Relaxed structures from a DFT study of a Si dangling bond (backed by three C) near the interface of Al2O3 on 4H-SiC(0001)

They can include metastable forms and reference structures, such as a clean host or a free molecule. Learned potentials proposed many of the starting structures, and made any amorphous part.

A reaction's end (Al50C75H5O81Si75, charge +1), relaxed in r2SCAN:
286
Lattice="11.0974 0 0 -0.4268 11.0892 0 0.2194 0.2714 24.2736" pbc="T T T"
C 8.167 0.778 0.121
C 10.313 3.058 0.217
C 7.302 3.726 0.213
C 4.269 4.418 0.172
C 6.474 6.636 0.223
C 0.43 8.186 0.207
C 5.576 9.609 0.176
C 0.047 0.07 0.293
C 5.162 1.495 0.311
C 3.418 7.489 0.27
C 8.67 8.894 0.253
C 2.577 10.454 0.286
C 2.201 2.315 0.376
C 1.279 5.212 0.368
C 9.448 5.958 0.423
Si 6.474 0.245 0.802
Si 8.594 2.5 0.791
Si 5.596 3.249 0.838
Si 4.729 6.168 0.762
Si 6.882 8.38 0.786
Si 0.446 1.819 0.882
Si 7.719 5.429 0.901
Si 1.694 6.991 0.863
Si 3.913 9.184 0.896
Si 0.862 9.876 0.885
Si 8.989 10.662 0.853
Si 3.48 1.051 0.981
Si 2.626 4.033 0.999
Si 10.693 4.718 1.048
Si 9.903 7.677 0.985
C 6.458 0.275 2.723
C 8.588 2.499 2.725
C 5.591 3.246 2.747
C 4.725 6.203 2.703
C 6.896 8.417 2.71
C 3.462 1.036 2.825
C 0.48 1.782 2.777
C 2.607 4.003 2.845
C 7.721 5.449 2.788
C 1.739 6.943 2.771
C 9.87 7.684 2.839
C 3.88 9.18 2.771
C 0.903 9.903 2.776
C 9.011 10.645 2.753
C 10.706 4.718 2.88
Si 1.745 0.536 3.415
Si 9.857 1.281 3.392
Si 6.881 2.006 3.363
Si 3.902 2.767 3.432
Si 8.985 4.212 3.43
Si 6.007 4.973 3.385
Si 3.037 5.737 3.412
Si 8.149 7.181 3.404
Si 5.176 7.924 3.354
Si 2.176 8.668 3.406
Si 10.288 9.418 3.415
Si 7.305 10.139 3.375
Si 4.333 10.887 3.408
Si 0.899 3.489 3.458
Si 0.049 6.455 3.457
C 1.75 0.532 5.307
C 9.86 1.278 5.296
C 6.872 2.006 5.276
C 3.893 2.754 5.316
C 0.902 3.486 5.335
C 8.996 4.222 5.319
C 6.01 4.972 5.287
C 3.037 5.719 5.307
C 0.047 6.448 5.335
C 8.148 7.187 5.299
C 5.169 7.925 5.27
C 2.18 8.664 5.302
C 10.289 9.415 5.305
C 7.3 10.138 5.28
C 4.317 10.882 5.298
Si 6.45 0.281 5.912
Si 3.461 1.024 5.923
Si 0.471 1.76 5.935
Si 8.569 2.499 5.926
Si 5.603 3.247 5.918
Si 2.613 3.989 5.934
Si 10.71 4.718 5.942
Si 7.718 5.463 5.922
Si 4.744 6.207 5.923
Si 1.757 6.94 5.939
Si 9.855 7.687 5.925
Si 6.87 8.418 5.919
Si 3.89 9.155 5.918
Si 0.901 9.894 5.927
Si 9.003 10.641 5.916
C 6.439 0.275 7.804
C 3.46 1.022 7.811
C 0.475 1.756 7.826
C 8.564 2.499 7.822
C 5.603 3.249 7.811
C 2.612 3.982 7.822
C 10.711 4.714 7.829
C 7.727 5.467 7.81
C 4.745 6.204 7.819
C 1.756 6.927 7.824
C 9.855 7.687 7.807
C 6.867 8.416 7.815
C 3.884 9.153 7.818
C 0.904 9.882 7.816
C 9.001 10.64 7.806
Si 8.133 0.766 8.437
Si 5.17 1.52 8.429
Si 2.191 2.256 8.443
Si 10.276 2.982 8.437
Si 4.321 4.477 8.443
Si 9.432 5.965 8.44
Si 0.469 8.15 8.439
Si 8.572 8.916 8.444
Si 2.607 10.39 8.448
Si 10.717 11.109 8.43
Si 7.3 3.759 8.456
Si 1.326 5.203 8.454
Si 6.454 6.689 8.462
Si 3.461 7.428 8.453
Si 5.589 9.64 8.46
C 8.109 0.76 10.339
C 5.167 1.531 10.307
C 10.259 2.966 10.332
C 4.316 4.47 10.343
C 9.448 5.978 10.315
C 0.477 8.128 10.332
C 8.571 8.927 10.336
C 10.725 11.092 10.324
C 2.197 2.26 10.36
C 7.303 3.78 10.381
C 1.324 5.183 10.361
C 6.463 6.684 10.361
C 3.45 7.419 10.355
C 5.576 9.629 10.372
C 2.604 10.397 10.361
Si 0.476 1.743 10.87
Si 8.528 2.486 10.881
Si 5.598 3.248 10.939
Si 10.691 4.713 10.94
Si 9.854 7.696 10.945
Si 0.904 9.839 10.926
Si 8.994 10.65 10.92
Si 6.391 0.269 10.98
Si 3.482 1.039 10.966
Si 2.616 3.985 10.955
Si 7.784 5.519 11.038
Si 4.755 6.198 10.956
Si 1.749 6.892 10.965
Si 6.868 8.406 11.007
Si 3.867 9.136 10.962
H 0.527 1.714 12.358
H 4.716 6.174 12.45
O 10.603 4.675 12.528
O 6.169 0.3 12.61
O 8.366 2.417 12.555
O 5.556 3.189 12.614
O 2.741 4.003 12.641
O 1.839 6.848 12.635
O 9.752 7.867 12.611
O 6.923 8.281 12.611
O 3.728 9.219 12.625
O 0.863 9.605 12.572
O 9.107 10.806 12.574
O 3.614 1.116 12.652
O 8.043 5.668 12.682
H 0.372 0.44 13.296
Al 4.263 10.791 13.471
Al 9.361 1.203 13.629
Al 3.92 2.877 13.611
Al 9.327 4.229 13.647
Al 8.134 7.445 13.562
Al 2.024 8.473 13.673
Al 10.263 9.335 13.666
Al 6.821 2.444 13.794
Al 2.551 5.453 13.92
O 10.297 2.644 14.093
O 10.786 11.21 14.188
O 7.901 1.08 14.622
O 7.73 3.818 14.592
O 8.769 8.963 14.617
O 2.737 10.18 14.598
O 5.127 1.982 14.666
O 3.915 4.419 14.74
O 2.883 7.115 14.736
O 2.124 1.863 14.839
O 0.475 8.699 14.787
O 1.242 4.618 14.948
Al 0.682 2.89 15.02
Al 1.319 11.225 15.006
O 9.758 5.289 15.054
O 5.168 10.449 15.136
O 7.632 6.871 15.232
Al 7.916 5.179 15.751
Al 6.668 11.198 15.796
Al 0.131 5.543 15.994
Al 3.844 9.635 16.086
Al 8.166 8.422 16.217
Al 4.753 1.439 16.286
Al 4.442 4.44 16.422
Al 2.848 7.194 16.497
O 10.954 2.425 16.581
Al 0.38 8.616 16.614
O 0.578 10.802 16.592
O 0.998 6.906 16.68
O 6.246 4.418 16.756
O 4.524 8.03 16.842
O 2.301 8.934 16.828
O 6.409 1.409 16.915
O 7.38 10.037 16.893
O 3.438 11.173 16.978
O 9.714 8.479 17.15
O 4.07 2.828 17.166
O 8.892 5.097 17.315
O 3.262 5.568 17.275
Al 0.229 1.06 17.647
O 0.345 4.722 17.639
Al 6.857 2.982 17.717
Al 10.038 3.599 17.73
O 7.291 7.465 17.705
Al 1.9 10.482 17.864
O 8.542 2.663 18.116
Al 5.631 7.792 18.221
O 1.875 1.143 18.389
Al 1.878 5.208 18.416
Al 8.647 6.511 18.367
O 9.65 11.216 18.531
Al 3.304 2.163 18.613
O 0.585 9.117 18.593
Al 7.124 10.322 18.685
O 5.54 9.505 18.875
Al 9.899 9.122 18.986
O 10.71 2.536 19.138
O 2.387 3.598 19.216
O 2.7 10.023 19.337
Al 9.144 1.455 19.401
O 6.159 3.479 19.365
O 9.833 7.267 19.424
O 7.38 0.821 19.544
O 4.619 1.198 19.468
O 5.358 6.478 19.524
O 8.175 9.298 19.608
O 1.685 6.468 19.683
Al 4.311 10.478 19.688
O 8.136 5.528 19.759
Al 1.783 8.441 19.828
Al 6.475 5.138 19.955
Al 1.028 2.845 20.111
Al 5.917 2.065 20.466
O 3.389 8.157 20.593
Al 9.435 6.299 20.925
O 10.198 9.731 20.919
O 1.523 1.374 21.04
Al 4.415 6.909 21.079
O 9.627 1.2 21.193
O 0.643 4.188 21.162
Al 1.495 5.819 21.428
Al 8.521 9.191 21.406
O 4.515 10.343 21.446
Al 11.157 0.276 21.49
O 1.36 9.099 21.512
O 4.416 2.561 21.596
O 3.411 5.476 21.596
O 11.022 6.851 21.739
O 8.28 7.404 21.71
O 7.204 2.345 21.79
O 6.445 5.155 21.785
O 5.73 7.894 21.858
O 9.242 4.695 22.011
Al 3.022 9.335 22.047
O 7.279 10.374 21.96
Al 2.984 1.438 22.133
Al 8.267 0.954 22.383
Al 7.653 3.963 22.524
Al 0.004 8.518 22.542
Al 5.764 9.612 22.487
Al 3.928 4.069 22.616
Al 6.884 6.794 22.572
Al 10.832 4.194 22.731
O 2.746 10.955 23.034
O 0.382 0.351 23.141
O 3.503 8.018 23.11
O 9.376 9.15 23.107
O 2.596 2.816 23.173
O 1.223 5.24 23.209
H 5.357 1.758 23.49
H 9.718 6.278 23.609

A reaction's end (Al50C75H5O81Si75, charge +1), relaxed in r2SCAN:
286
Lattice="11.0974 0 0 -0.4268 11.0892 0 0.2194 0.2714 24.2736" pbc="T T T"
C 8.171 0.772 0.118
C 10.319 3.052 0.216
C 7.307 3.721 0.21
C 4.273 4.412 0.17
C 6.478 6.63 0.221
C 0.433 8.179 0.208
C 5.58 9.603 0.173
C 0.051 0.064 0.289
C 5.167 1.49 0.309
C 3.422 7.485 0.267
C 8.674 8.887 0.252
C 2.581 10.449 0.282
C 2.205 2.309 0.374
C 1.285 5.207 0.368
C 9.453 5.952 0.422
Si 6.478 0.24 0.798
Si 8.599 2.495 0.787
Si 5.6 3.244 0.835
Si 4.733 6.163 0.759
Si 6.886 8.375 0.783
Si 8.994 10.656 0.849
Si 0.451 1.813 0.881
Si 7.724 5.423 0.898
Si 1.698 6.986 0.861
Si 3.917 9.179 0.892
Si 0.867 9.87 0.881
Si 3.485 1.045 0.977
Si 2.631 4.028 0.998
Si 10.698 4.712 1.046
Si 9.908 7.671 0.984
C 6.464 0.27 2.72
C 8.595 2.495 2.722
C 5.597 3.243 2.745
C 4.73 6.199 2.701
C 6.902 8.412 2.708
C 9.018 10.64 2.75
C 3.468 1.032 2.822
C 0.486 1.777 2.776
C 2.613 3.998 2.845
C 7.727 5.445 2.786
C 1.746 6.939 2.77
C 9.876 7.679 2.839
C 3.885 9.176 2.769
C 0.909 9.898 2.773
C 10.713 4.714 2.878
Si 1.752 0.531 3.412
Si 9.864 1.276 3.388
Si 6.887 2.002 3.358
Si 3.909 2.762 3.429
Si 8.991 4.208 3.427
Si 6.013 4.969 3.382
Si 3.043 5.733 3.41
Si 8.155 7.177 3.402
Si 5.181 7.921 3.351
Si 2.183 8.663 3.404
Si 10.294 9.414 3.412
Si 7.311 10.135 3.37
Si 4.34 10.883 3.405
Si 0.906 3.484 3.455
Si 0.056 6.451 3.455
C 1.759 0.528 5.303
C 9.868 1.274 5.291
C 6.88 2.003 5.271
C 3.901 2.751 5.316
C 0.91 3.483 5.333
C 9.005 4.219 5.317
C 6.019 4.97 5.286
C 3.043 5.716 5.307
C 0.056 6.445 5.334
C 8.156 7.184 5.298
C 5.175 7.922 5.267
C 2.188 8.659 5.301
C 10.297 9.412 5.303
C 7.308 10.135 5.275
C 4.325 10.879 5.296
Si 6.458 0.278 5.907
Si 3.47 1.021 5.92
Si 0.48 1.755 5.929
Si 8.578 2.494 5.918
Si 5.612 3.244 5.915
Si 2.62 3.986 5.933
Si 10.719 4.715 5.94
Si 7.727 5.46 5.92
Si 4.75 6.205 5.92
Si 1.764 6.938 5.941
Si 9.865 7.684 5.923
Si 6.876 8.416 5.912
Si 3.898 9.152 5.917
Si 0.91 9.89 5.926
Si 9.01 10.637 5.912
C 6.449 0.274 7.798
C 3.471 1.021 7.808
C 0.487 1.75 7.817
C 8.576 2.493 7.812
C 5.617 3.247 7.809
C 2.621 3.981 7.824
C 10.722 4.711 7.829
C 7.739 5.465 7.811
C 4.751 6.203 7.816
C 1.763 6.927 7.832
C 9.868 7.684 7.807
C 6.873 8.415 7.807
C 3.892 9.152 7.818
C 0.914 9.88 7.815
C 9.009 10.635 7.801
Si 8.143 0.765 8.434
Si 5.182 1.517 8.424
Si 2.201 2.253 8.44
Si 10.288 2.972 8.424
Si 7.32 3.751 8.448
Si 4.333 4.475 8.438
Si 9.446 5.966 8.438
Si 6.46 6.69 8.45
Si 8.579 8.909 8.434
Si 10.726 11.105 8.424
Si 1.336 5.201 8.457
Si 3.468 7.429 8.455
Si 0.478 8.155 8.451
Si 5.597 9.642 8.455
Si 2.615 10.392 8.451
C 8.122 0.758 10.335
C 5.184 1.532 10.302
C 10.278 2.953 10.311
C 4.333 4.468 10.339
C 9.465 5.98 10.325
C 6.466 6.686 10.347
C 8.573 8.914 10.319
C 10.729 11.086 10.31
C 2.209 2.259 10.355
C 7.335 3.773 10.377
C 1.329 5.18 10.377
C 3.456 7.421 10.361
C 0.484 8.14 10.353
C 5.584 9.636 10.366
C 2.613 10.405 10.365
Si 0.49 1.724 10.87
Si 8.562 2.47 10.904
Si 5.629 3.247 10.919
Si 10.692 4.689 10.909
Si 8.999 10.632 10.9
Si 6.409 0.273 10.985
Si 3.498 1.048 10.967
Si 2.633 3.98 10.952
Si 7.783 5.523 10.991
Si 4.761 6.198 10.953
Si 1.753 6.9 10.976
Si 9.859 7.711 10.97
Si 6.87 8.411 10.993
Si 3.877 9.145 10.963
Si 0.91 9.861 10.951
H 0.534 1.651 12.346
H 4.733 6.169 12.447
O 10.537 4.547 12.518
O 9.076 10.715 12.54
O 6.192 0.324 12.62
O 3.649 1.154 12.65
O 8.467 2.399 12.579
O 5.636 3.2 12.594
O 2.776 4.004 12.639
O 1.827 6.851 12.645
O 9.735 7.889 12.633
O 6.894 8.287 12.596
O 3.75 9.237 12.62
O 0.878 9.668 12.6
O 8.025 5.695 12.654
H 10.739 3.157 13.214
Al 4.254 10.811 13.477
Al 4.044 2.918 13.561
Al 9.12 4.521 13.582
Al 8.105 7.526 13.594
Al 9.557 1.042 13.708
Al 2.02 8.499 13.686
Al 10.194 9.456 13.694
Al 6.923 2.384 13.767
Al 2.57 5.452 13.928
O 10.498 2.646 14.042
O 10.501 11.167 14.389
O 8.003 1.078 14.642
O 5.183 1.999 14.649
O 7.731 3.85 14.581
O 8.706 8.952 14.636
O 2.724 10.155 14.602
O 3.945 4.418 14.729
O 2.88 7.109 14.734
O 0.476 8.792 14.794
O 2.096 1.695 14.94
Al 1.107 11.071 14.9
O 1.263 4.586 14.962
O 9.749 5.389 14.999
O 5.161 10.495 15.143
Al 0.808 2.837 15.151
O 7.57 6.86 15.227
Al 7.83 5.183 15.805
Al 6.699 11.208 15.793
Al 0.115 5.546 15.968
Al 3.833 9.637 16.08
Al 4.747 1.4 16.242
Al 8.137 8.413 16.242
Al 4.443 4.426 16.421
Al 2.843 7.191 16.495
O 10.907 2.393 16.587
O 0.978 6.914 16.64
Al 0.369 8.64 16.63
O 0.571 10.709 16.63
O 6.254 4.418 16.761
O 4.535 8.021 16.826
O 6.407 1.405 16.898
O 2.315 8.913 16.856
O 7.364 10.029 16.905
O 3.472 11.15 17.023
O 4.078 2.807 17.139
O 9.693 8.453 17.163
O 8.912 5.102 17.288
O 3.256 5.556 17.262
Al 0.215 0.981 17.593
O 0.352 4.702 17.602
Al 6.838 2.953 17.725
Al 10.031 3.591 17.745
O 7.285 7.442 17.709
Al 1.919 10.476 17.859
O 8.526 2.665 18.108
Al 5.624 7.789 18.218
O 1.849 1.141 18.362
Al 1.876 5.188 18.407
Al 8.663 6.509 18.362
O 9.634 11.223 18.536
Al 3.296 2.139 18.581
O 0.576 9.081 18.61
Al 7.12 10.32 18.695
O 5.537 9.496 18.885
Al 9.898 9.095 19.001
O 10.67 2.582 19.175
O 2.385 3.579 19.194
Al 9.142 1.468 19.404
O 6.147 3.474 19.363
O 9.837 7.25 19.434
O 2.678 10.032 19.361
O 7.372 0.824 19.544
O 4.608 1.198 19.47
O 5.359 6.469 19.519
O 8.171 9.284 19.61
O 8.143 5.51 19.744
O 1.685 6.446 19.675
Al 4.301 10.477 19.679
Al 1.776 8.43 19.829
Al 6.48 5.132 19.949
Al 1.026 2.832 20.099
Al 5.906 2.06 20.47
O 3.387 8.145 20.584
Al 9.437 6.28 20.927
O 10.196 9.718 20.92
O 1.521 1.362 21.03
Al 4.417 6.902 21.071
O 9.623 1.185 21.195
O 0.667 4.173 21.167
Al 1.503 5.806 21.424
Al 8.519 9.179 21.408
O 4.515 10.334 21.439
Al 11.155 0.266 21.486
O 1.359 9.08 21.518
O 4.416 2.555 21.601
O 3.417 5.469 21.594
O 11.025 6.834 21.74
O 8.283 7.389 21.709
O 7.202 2.338 21.789
O 6.454 5.147 21.779
O 5.732 7.884 21.853
O 9.251 4.68 22.007
Al 3.022 9.33 22.038
O 7.278 10.363 21.96
Al 2.979 1.432 22.127
Al 8.264 0.945 22.38
Al 7.659 3.954 22.52
Al 0.006 8.501 22.544
Al 5.761 9.603 22.482
Al 3.926 4.061 22.615
Al 6.884 6.784 22.569
Al 10.845 4.182 22.727
O 2.748 10.949 23.03
O 0.389 0.349 23.137
O 3.51 8.018 23.107
O 9.379 9.138 23.107
O 2.595 2.808 23.172
O 1.231 5.233 23.211
H 5.361 1.753 23.488
H 9.723 6.27 23.608

A reaction's end (Al50C75H5O81Si75, charge +1), relaxed in HSE06:
286
Lattice="11.0974 0 0 -0.4268 11.0892 0 0.2194 0.2714 24.2736" pbc="T T T"
C 8.171 0.775 0.124
C 10.319 3.058 0.222
C 7.307 3.724 0.217
C 4.275 4.416 0.181
C 6.479 6.634 0.229
C 0.432 8.183 0.213
C 8.676 8.89 0.248
C 5.581 9.605 0.183
C 0.051 0.068 0.288
C 5.168 1.495 0.319
C 3.423 7.492 0.27
C 2.582 10.456 0.274
C 2.208 2.314 0.374
C 1.284 5.21 0.363
C 9.454 5.955 0.43
Si 6.479 0.243 0.807
Si 8.6 2.498 0.794
Si 5.601 3.247 0.846
Si 4.732 6.169 0.768
Si 6.89 8.379 0.792
Si 0.453 1.817 0.884
Si 7.725 5.426 0.907
Si 1.699 6.989 0.866
Si 3.915 9.186 0.901
Si 0.869 9.876 0.886
Si 8.995 10.658 0.855
Si 3.484 1.049 0.986
Si 2.629 4.032 1.004
Si 9.908 7.676 0.991
Si 10.7 4.716 1.054
C 6.465 0.273 2.725
C 8.597 2.498 2.726
C 4.732 6.202 2.707
C 6.904 8.415 2.713
C 3.469 1.034 2.829
C 0.488 1.779 2.778
C 5.599 3.246 2.752
C 2.614 4.001 2.85
C 7.729 5.447 2.792
C 1.747 6.942 2.773
C 9.878 7.682 2.845
C 3.886 9.18 2.775
C 0.911 9.9 2.777
C 9.019 10.643 2.754
C 10.715 4.717 2.885
Si 1.753 0.533 3.415
Si 9.866 1.278 3.39
Si 6.889 2.004 3.362
Si 3.91 2.765 3.433
Si 8.993 4.21 3.43
Si 6.014 4.973 3.386
Si 3.044 5.736 3.414
Si 8.157 7.18 3.405
Si 5.183 7.924 3.354
Si 2.184 8.666 3.407
Si 10.296 9.417 3.415
Si 7.313 10.138 3.373
Si 4.341 10.886 3.41
Si 0.907 3.486 3.458
Si 0.058 6.454 3.458
C 1.76 0.529 5.305
C 9.87 1.276 5.292
C 6.882 2.005 5.272
C 3.902 2.754 5.317
C 0.912 3.484 5.335
C 9.007 4.22 5.318
C 6.02 4.973 5.288
C 3.045 5.718 5.308
C 0.058 6.447 5.336
C 8.158 7.186 5.299
C 5.177 7.924 5.267
C 2.189 8.661 5.302
C 10.299 9.414 5.304
C 7.31 10.137 5.275
C 4.327 10.881 5.298
Si 6.46 0.28 5.906
Si 3.471 1.023 5.919
Si 0.482 1.757 5.928
Si 8.58 2.496 5.917
Si 5.615 3.246 5.914
Si 2.622 3.989 5.932
Si 10.721 4.717 5.938
Si 7.729 5.462 5.918
Si 4.752 6.207 5.919
Si 1.765 6.94 5.941
Si 9.867 7.686 5.921
Si 6.878 8.418 5.911
Si 3.899 9.154 5.916
Si 0.912 9.892 5.925
Si 9.012 10.639 5.91
C 6.451 0.275 7.795
C 3.472 1.023 7.805
C 0.489 1.752 7.815
C 8.577 2.494 7.809
C 5.619 3.249 7.806
C 2.623 3.983 7.821
C 10.724 4.713 7.826
C 7.742 5.466 7.807
C 4.753 6.205 7.813
C 1.764 6.928 7.83
C 9.87 7.686 7.804
C 6.875 8.416 7.803
C 3.893 9.154 7.815
C 0.917 9.881 7.812
C 9.01 10.637 7.798
Si 8.144 0.765 8.429
Si 5.184 1.518 8.418
Si 2.204 2.255 8.436
Si 10.289 2.974 8.418
Si 7.323 3.753 8.444
Si 4.335 4.476 8.432
Si 9.449 5.968 8.433
Si 6.463 6.691 8.443
Si 0.48 8.156 8.447
Si 8.581 8.91 8.428
Si 2.617 10.394 8.447
Si 10.728 11.105 8.418
Si 1.337 5.202 8.454
Si 3.469 7.431 8.45
Si 5.599 9.643 8.451
C 8.121 0.757 10.329
C 5.187 1.533 10.295
C 2.211 2.261 10.35
C 10.278 2.952 10.3
C 4.337 4.469 10.33
C 9.469 5.982 10.319
C 6.469 6.686 10.337
C 0.486 8.141 10.347
C 8.574 8.915 10.311
C 10.731 11.087 10.302
C 7.339 3.775 10.37
C 1.33 5.181 10.373
C 3.458 7.423 10.352
C 5.585 9.634 10.359
C 2.615 10.409 10.359
Si 0.49 1.726 10.858
Si 8.564 2.469 10.896
Si 5.633 3.248 10.907
Si 2.638 3.982 10.944
Si 10.691 4.686 10.9
Si 4.764 6.2 10.939
Si 0.912 9.861 10.944
Si 9.002 10.634 10.889
Si 6.407 0.272 10.977
Si 3.501 1.052 10.96
Si 7.787 5.525 10.981
Si 1.756 6.902 10.969
Si 9.86 7.714 10.961
Si 6.874 8.409 10.982
Si 3.877 9.147 10.954
H 0.528 1.655 12.334
H 4.739 6.172 12.431
O 10.529 4.534 12.506
O 9.08 10.715 12.527
O 6.183 0.315 12.608
O 3.654 1.163 12.642
O 8.467 2.393 12.569
O 5.647 3.199 12.581
O 2.791 4.01 12.629
O 8.031 5.697 12.642
O 1.833 6.855 12.636
O 9.736 7.893 12.622
O 6.9 8.278 12.583
O 3.745 9.241 12.609
O 0.877 9.665 12.59
H 10.733 3.145 13.215
Al 4.065 2.929 13.543
Al 4.246 10.815 13.466
Al 9.118 4.523 13.57
Al 8.108 7.524 13.585
Al 9.551 1.037 13.698
Al 2.027 8.501 13.673
Al 10.19 9.457 13.682
Al 6.928 2.387 13.762
Al 2.57 5.442 13.926
O 10.497 2.632 14.036
O 10.484 11.157 14.387
O 7.997 1.076 14.63
O 5.189 2.011 14.642
O 7.733 3.852 14.567
O 8.71 8.942 14.629
O 2.729 10.145 14.595
O 3.946 4.415 14.724
O 2.877 7.1 14.725
O 0.486 8.824 14.789
O 2.071 1.656 14.95
Al 1.087 11.033 14.904
O 1.264 4.565 14.956
O 9.752 5.364 15.001
Al 0.803 2.813 15.149
O 5.145 10.52 15.148
O 7.588 6.854 15.223
Al 7.851 5.178 15.798
Al 6.696 11.214 15.79
Al 0.121 5.526 15.964
Al 3.822 9.639 16.078
Al 4.75 1.387 16.228
Al 8.145 8.41 16.237
Al 4.445 4.41 16.415
Al 2.837 7.185 16.484
O 10.909 2.388 16.595
O 0.97 6.911 16.615
Al 0.369 8.638 16.626
O 0.56 10.695 16.641
O 6.255 4.405 16.756
O 4.526 8.026 16.826
O 2.307 8.906 16.849
O 6.408 1.406 16.894
O 7.363 10.029 16.895
O 3.465 11.147 17.026
O 4.077 2.793 17.133
O 9.696 8.451 17.164
O 8.916 5.103 17.292
O 3.253 5.548 17.253
Al 0.215 0.975 17.598
O 0.357 4.699 17.6
Al 6.84 2.95 17.728
Al 10.036 3.586 17.75
O 7.285 7.446 17.702
Al 1.914 10.463 17.863
O 8.529 2.668 18.113
Al 5.624 7.794 18.213
O 1.846 1.123 18.373
Al 1.882 5.174 18.408
Al 8.658 6.51 18.362
O 9.633 11.225 18.539
Al 3.294 2.12 18.572
O 0.578 9.071 18.62
Al 7.128 10.32 18.69
O 5.544 9.496 18.886
Al 9.899 9.087 19.003
O 10.67 2.583 19.184
O 2.383 3.562 19.19
Al 9.143 1.464 19.406
O 6.149 3.477 19.367
O 9.83 7.249 19.435
O 2.69 10.009 19.353
O 7.378 0.823 19.538
O 4.607 1.194 19.48
O 5.361 6.471 19.519
O 8.18 9.291 19.613
O 8.14 5.517 19.746
O 1.691 6.431 19.677
Al 4.304 10.47 19.683
Al 1.777 8.425 19.84
Al 6.482 5.135 19.954
Al 1.026 2.828 20.108
Al 5.899 2.068 20.475
O 3.378 8.132 20.603
Al 9.432 6.287 20.931
O 10.198 9.713 20.939
O 1.518 1.363 21.048
Al 4.421 6.895 21.073
O 9.619 1.177 21.2
O 0.672 4.168 21.182
Al 1.504 5.801 21.425
Al 8.517 9.182 21.415
O 4.508 10.323 21.444
Al 11.149 0.264 21.5
O 1.361 9.08 21.525
O 4.411 2.553 21.612
O 3.419 5.467 21.604
O 11.026 6.832 21.739
O 8.279 7.394 21.712
O 7.2 2.339 21.79
O 6.456 5.148 21.782
O 5.729 7.875 21.86
O 9.248 4.688 22.011
Al 3.023 9.322 22.049
O 7.27 10.36 21.966
Al 2.98 1.432 22.141
Al 8.258 0.943 22.383
Al 7.659 3.955 22.526
Al 0 8.506 22.546
Al 5.754 9.594 22.492
Al 3.929 4.061 22.627
Al 6.886 6.783 22.577
Al 10.841 4.2 22.736
O 2.754 10.95 23.047
O 0.381 0.332 23.149
O 3.525 8.034 23.13
O 9.367 9.13 23.123
O 2.605 2.804 23.193
O 1.23 5.242 23.222
H 5.362 1.762 23.499
H 9.723 6.272 23.615
